Relaxed structures: Cmcm InPO4(011) on Fm-3m MgSe(100)

1 cell of InPO4(011) on 4 of MgSe(100), with [100] along [001]; the film is strained by +4.4% and +2.3% in the plane and −2.1% along its normal. The learned potential PET-MAD placed the film on the substrate, for up to three pairs of terminations. DFT then relaxed up to 6 Å on each side of the interface, with the rest of the substrate held and the rest of the film rigid, and the same atoms of each slab alone.

The interface (14 In, 28 Mg, 56 O, 14 P and 28 Se atoms), relaxed in r2SCAN+rVV10:
140
Lattice="3.8544 3.8544 0 -7.7089 7.7089 0 0 0 50.4" pbc="T T F"
Se -1.921 5.774 7.148
Se 1.934 5.774 7.148
Se -5.775 9.629 7.148
Se -1.921 9.629 7.148
Mg -3.849 3.851 7.362
Mg 0.005 3.851 7.362
Mg -7.704 7.705 7.362
Mg -3.849 7.705 7.362
Mg -1.926 1.928 9.885
Mg 1.928 1.928 9.885
Mg -5.781 5.783 9.885
Mg -1.926 5.783 9.885
Se -0.002 3.852 9.992
Se 3.853 3.852 9.992
Se -3.856 7.706 9.992
Se -0.002 7.706 9.992
Mg 0 0 12.68
Se -1.927 1.927 12.68
Se 1.927 1.927 12.68
Mg -3.854 3.854 12.68
Mg 0 3.854 12.68
Se -5.782 5.782 12.68
Se -1.927 5.782 12.68
Mg -3.854 7.709 12.68
Se 0 0 15.405
Mg -1.927 1.927 15.405
Mg 1.927 1.927 15.405
Se -3.854 3.854 15.405
Se 0 3.854 15.405
Mg -5.782 5.782 15.405
Mg -1.927 5.782 15.405
Se -3.854 7.709 15.405
Mg 0 0 18.131
Se -1.927 1.927 18.131
Se 1.927 1.927 18.131
Mg -3.854 3.854 18.131
Mg 0 3.854 18.131
Se -5.782 5.782 18.131
Se -1.927 5.782 18.131
Mg -3.854 7.709 18.131
Mg -1.917 1.917 20.706
Mg -5.791 5.791 20.749
Se -0.016 3.87 20.755
Mg -1.868 5.722 20.858
Se -7.631 7.631 20.867
Mg 1.877 1.978 21.034
Se -3.958 3.958 21.065
Se -3.787 7.641 21.087
Se -1.934 1.934 23.155
Mg 3.7 4.008 23.697
Mg -3.868 7.722 23.729
Se -5.748 9.601 23.703
Mg 0.198 7.509 23.959
Mg 0.149 3.703 24.17
Se -1.912 5.765 24.265
Se -2.145 9.853 24.307
O -1.03 2.879 25.806
O 3.428 4.279 25.755
O 0.973 4.882 25.805
O -0.125 7.833 25.839
P 2.391 5.316 26.284
In -1.031 4.884 26.726
In -2.831 10.538 26.71
P -0.427 8.134 27.274
O -1.475 9.183 27.599
O 2.346 5.36 27.802
O -2.922 4.754 27.927
O -0.901 6.775 27.927
O -6.27 8.301 28.112
O -4.449 10.123 28.113
O -0.065 3.919 28.328
O -3.831 7.683 28.273
P -4.86 8.712 28.694
In -0.585 0.585 29.311
In -2.505 6.357 29.339
P -0.169 4.022 29.83
O -5.043 8.893 30.196
O -1.182 5.034 30.344
O -0.559 2.595 30.398
O 1.257 4.412 30.399
O -4.186 6.001 30.705
O -2.148 8.037 30.707
O -3.503 11.204 30.843
O 0.293 7.414 30.851
P -0.733 8.441 31.272
In 1.643 6.065 31.809
In -4.139 7.991 31.809
P -3.692 11.398 32.346
O -0.865 0.87 32.759
O -4.767 4.77 32.772
O -6.144 7.968 32.916
O -4.096 9.988 32.92
O -1.835 3.862 33.226
O -0.024 5.693 33.224
O 0.595 3.244 33.387
O -3.21 7.056 33.371
P -0.431 4.284 33.797
In 0.018 7.689 34.334
In -5.764 9.617 34.333
P -3.39 7.241 34.871
O -0.61 4.468 35.297
O -4.417 8.277 35.283
O -3.794 5.831 35.445
O -1.987 7.666 35.44
O 0.278 1.537 35.749
O 2.322 3.56 35.75
O 0.947 6.754 35.896
O -2.958 10.651 35.911
P 3.726 3.982 36.321
In 0.32 3.533 36.859
In -1.608 9.316 36.858
P 0.766 6.939 37.395
O -0.308 0.311 37.821
O -0.265 7.971 37.805
O -1.684 3.509 37.994
O 0.342 5.535 37.996
O -5.041 7.088 38.238
O -3.235 8.893 38.24
O 1.274 2.581 38.385
O -2.607 6.459 38.515
P -3.65 7.503 38.856
In -3.162 10.869 39.298
In -1.292 5.148 39.528
P 1.109 2.747 39.88
O -3.871 7.72 40.333
O 0.722 1.33 40.439
O 2.523 3.14 40.44
O 0.093 3.758 40.364
O -2.312 10.017 40.888
O -2.838 4.697 41.086
O -0.84 6.691 41.085
O 1.602 6.106 41.452
In -0.839 0.845 41.784
P 0.51 7.198 41.813
In -3.022 6.863 42.012
P -2.387 10.085 42.425
O -3.463 11.166 42.86
O -4.866 6.639 42.964
O -2.801 8.71 42.959
O -3.576 3.575 43.245

The strained slab of Cmcm InPO4(011) alone (14 In, 56 O and 14 P atoms), relaxed in r2SCAN+rVV10:
84
Lattice="3.8544 3.8544 0 -7.7089 7.7089 0 0 0 32" pbc="T T F"
O -1.201 1.712 6.912
O 1.06 3.717 7.649
O -4.144 11.027 7.628
P 2.43 4.353 7.824
O -2.914 3.925 8.134
In -0.913 3.282 8.268
O -5.132 5.176 8.252
In -2.933 9.99 8.919
P -4.096 4.291 9.052
O 2.596 5.083 9.257
O -0.963 6.885 9.565
O -0.144 3.865 10.108
O -6.258 7.948 10.056
O -3.68 8.087 10.062
O -4.897 10.159 10.085
O -3.616 5.107 10.238
P -5.002 8.693 10.609
In 3.099 4.367 11.133
In -2.356 6.462 11.082
P -0.249 3.974 11.611
O -1.247 4.983 12.124
O -5.128 8.785 12.109
O -0.647 2.537 12.16
O 1.174 4.381 12.176
O -2.147 8.066 12.54
O -4.143 6.007 12.631
O 0.247 7.347 12.738
O -3.576 11.214 12.697
P -4.584 4.583 13.139
In -2.208 2.208 13.676
In -4.135 7.988 13.677
P -3.688 11.395 14.213
O -0.861 0.867 14.626
O -4.763 4.767 14.639
O -6.14 7.965 14.783
O -4.092 9.985 14.788
O -1.831 3.859 15.093
O -0.02 5.69 15.091
O -3.206 7.053 15.239
O 0.598 3.241 15.254
P -0.427 4.281 15.664
In 0.021 7.686 16.202
In -5.76 9.615 16.201
P -3.386 7.239 16.738
O -0.607 4.465 17.164
O -4.414 8.274 17.151
O -3.79 5.828 17.312
O -1.983 7.663 17.308
O 0.282 1.534 17.616
O 2.326 3.557 17.618
O 0.95 6.751 17.764
O -2.954 10.648 17.779
P -0.125 0.125 18.189
In 0.323 3.53 18.726
In -5.459 5.458 18.725
P 0.77 6.936 19.263
O -0.305 0.309 19.689
O -0.261 7.968 19.672
O -1.681 3.506 19.862
O 0.345 5.532 19.863
O -5.037 7.085 20.105
O -3.231 8.89 20.108
O 1.277 2.578 20.252
O -2.604 6.456 20.383
P -3.646 7.5 20.724
In -3.159 10.866 21.165
In -1.289 5.145 21.395
P 1.113 2.744 21.747
O 0.097 3.755 22.232
O -3.867 7.718 22.2
O 0.726 1.328 22.307
O 2.526 3.137 22.308
O -2.308 10.014 22.756
O -2.834 4.694 22.954
O -0.837 6.689 22.952
O -2.249 2.249 23.32
In -0.836 0.843 23.651
P -3.341 3.341 23.68
In -3.018 6.861 23.879
P -2.383 10.083 24.292
O -3.459 11.163 24.728
O -4.862 6.636 24.831
O -2.797 8.707 24.827
O -3.572 3.572 25.113
